Relaxed structures: Im-3m K(100) on P4/nmm LiOH(001)

2 cells of K(100) on 5 of LiOH(001), with [011] along [120]; the film is strained by +4.5% and +4.5% in the plane and −6.0% along its normal. The learned potential PET-MAD placed the film on the substrate, for up to three pairs of terminations. DFT then relaxed up to 6 Å on each side of the interface, with the rest of the substrate held and the rest of the film rigid, and the same atoms of each slab alone.

The interface (H50K10Li50O50), relaxed in r2SCAN+rVV10:
160
Lattice="3.5046 7.0091 0 -7.0091 3.5046 0 0 0 44.8" pbc="T T F"
H -0.001 1.744 7.023
H -3.505 5.248 7.023
H -0.001 5.248 7.023
H -3.505 8.753 7.023
H 0 8.753 7.023
O 0.003 1.748 7.979
O -3.501 5.253 7.979
O 0.003 5.253 7.979
O -3.501 8.757 7.979
O 0.003 8.757 7.979
Li -1.751 1.75 8.819
Li -3.503 3.501 8.82
Li 0.002 3.501 8.82
Li -5.255 5.254 8.819
Li -1.751 5.254 8.819
Li 1.754 5.254 8.819
Li -3.503 7.006 8.82
Li 0.002 7.006 8.82
Li -1.751 8.759 8.819
Li -3.503 10.51 8.82
O -5.253 3.502 9.662
O -1.749 3.502 9.662
O -5.253 7.006 9.662
O -1.749 7.006 9.662
O 1.756 7.006 9.662
H -5.268 3.493 10.622
H -1.763 3.493 10.622
H 1.741 3.493 10.622
H -1.763 6.997 10.622
H 1.742 6.997 10.622
H -0.009 1.746 11.099
H -3.513 5.251 11.099
H -0.009 5.251 11.099
H -3.513 8.755 11.099
H -0.009 8.755 11.099
O -3.505 1.752 12.059
O 0 1.752 12.059
O -3.505 5.257 12.059
O 0 5.257 12.059
O -3.505 8.761 12.059
Li 0 0 12.901
Li -1.752 1.752 12.901
Li -3.505 3.505 12.901
Li 0 3.505 12.901
Li -5.257 5.257 12.901
Li -1.752 5.257 12.901
Li 1.752 5.257 12.901
Li -3.505 7.009 12.901
Li 0 7.009 12.901
Li -1.752 8.761 12.901
O -5.257 3.505 13.743
O -1.752 3.505 13.743
O 1.752 3.505 13.743
O -1.752 7.009 13.743
O 1.752 7.009 13.743
H -5.257 3.505 14.707
H -1.752 3.505 14.707
H 1.752 3.505 14.707
H -1.752 7.009 14.707
H 1.752 7.009 14.707
H -3.505 1.752 15.181
H 0 1.752 15.181
H -3.505 5.257 15.181
H 0 5.257 15.181
H -3.505 8.761 15.181
O -3.505 1.752 16.145
O 0 1.752 16.145
O -3.505 5.257 16.145
O 0 5.257 16.145
O -3.505 8.761 16.145
Li 0 0 16.987
Li -1.752 1.752 16.987
Li -3.505 3.505 16.987
Li 0 3.505 16.987
Li -5.257 5.257 16.987
Li -1.752 5.257 16.987
Li 1.752 5.257 16.987
Li -3.505 7.009 16.987
Li 0 7.009 16.987
Li -1.752 8.761 16.987
O -5.257 3.505 17.829
O -1.752 3.505 17.829
O 1.752 3.505 17.829
O -1.752 7.009 17.829
O 1.752 7.009 17.829
H -5.257 3.505 18.793
H -1.752 3.505 18.793
H 1.752 3.505 18.793
H -1.752 7.009 18.793
H 1.752 7.009 18.793
H -3.505 1.752 19.268
H 0 1.752 19.268
H -3.505 5.257 19.268
H 0 5.257 19.268
H -3.505 8.761 19.268
O -3.505 1.752 20.232
O 0 1.752 20.232
O -3.505 5.257 20.232
O 0 5.257 20.232
O -3.505 8.761 20.232
Li 0 0 21.074
Li -1.752 1.752 21.074
Li -3.505 3.505 21.074
Li 0 3.505 21.074
Li -5.257 5.257 21.074
Li -1.752 5.257 21.074
Li 1.752 5.257 21.074
Li -3.505 7.009 21.074
Li 0 7.009 21.074
Li -1.752 8.761 21.074
O -5.257 3.505 21.916
O -1.752 3.505 21.916
O 1.752 3.505 21.916
O -1.752 7.009 21.916
O 1.752 7.009 21.916
H -5.263 3.512 22.877
H -1.757 3.499 22.877
H 1.751 3.501 22.876
H -1.742 7.002 22.877
H 1.752 7.015 22.876
H -0.001 1.824 23.346
H -0.143 5.23 23.329
H -3.42 8.689 23.302
H -3.494 1.776 23.419
H -3.558 5.239 23.44
O -0.009 1.777 24.305
O -0.069 5.246 24.286
O -3.485 8.74 24.259
O -3.556 5.251 24.401
O 0.001 8.756 24.38
Li 1.732 5.248 24.979
Li 3.497 7.008 25.048
Li -1.735 1.744 25.193
Li -0.041 3.514 25.172
Li -1.786 5.247 25.217
Li -5.311 5.277 25.208
Li -3.512 7.031 25.192
Li -0.018 6.967 25.161
Li -1.766 8.759 25.164
Li -3.533 3.501 25.265
O -5.306 3.521 26.045
O 1.731 3.54 26.008
O -1.735 7.03 26.033
O 1.744 6.97 25.952
O -1.784 3.47 26.053
H 1.595 4.022 26.836
H 2.071 6.657 26.809
H -5.621 3.24 26.918
H -1.602 3.628 26.989
H -1.938 6.93 26.972
K 0.315 8.212 28.124
K -4.783 5.485 28.362
K -3.352 9.367 30.719
K -1.124 4.334 30.77
K -4.864 5.982 32.953
K 0.393 7.734 32.953
K -1.358 4.224 35.441
K -3.111 9.481 35.441
K -4.863 5.981 37.93
K 0.394 7.733 37.93

The strained slab of Im-3m K(100) alone (K10), relaxed in r2SCAN+rVV10:
10
Lattice="3.5046 7.0091 0 -7.0091 3.5046 0 0 0 23.04" pbc="T T F"
K -4.873 5.921 6.59
K 0.419 7.708 6.585
K -1.362 4.202 9.196
K -3.117 9.437 9.196
K -4.88 5.953 11.474
K 0.377 7.705 11.474
K -1.374 4.195 13.962
K -3.127 9.452 13.962
K -4.879 5.952 16.451
K 0.378 7.704 16.451
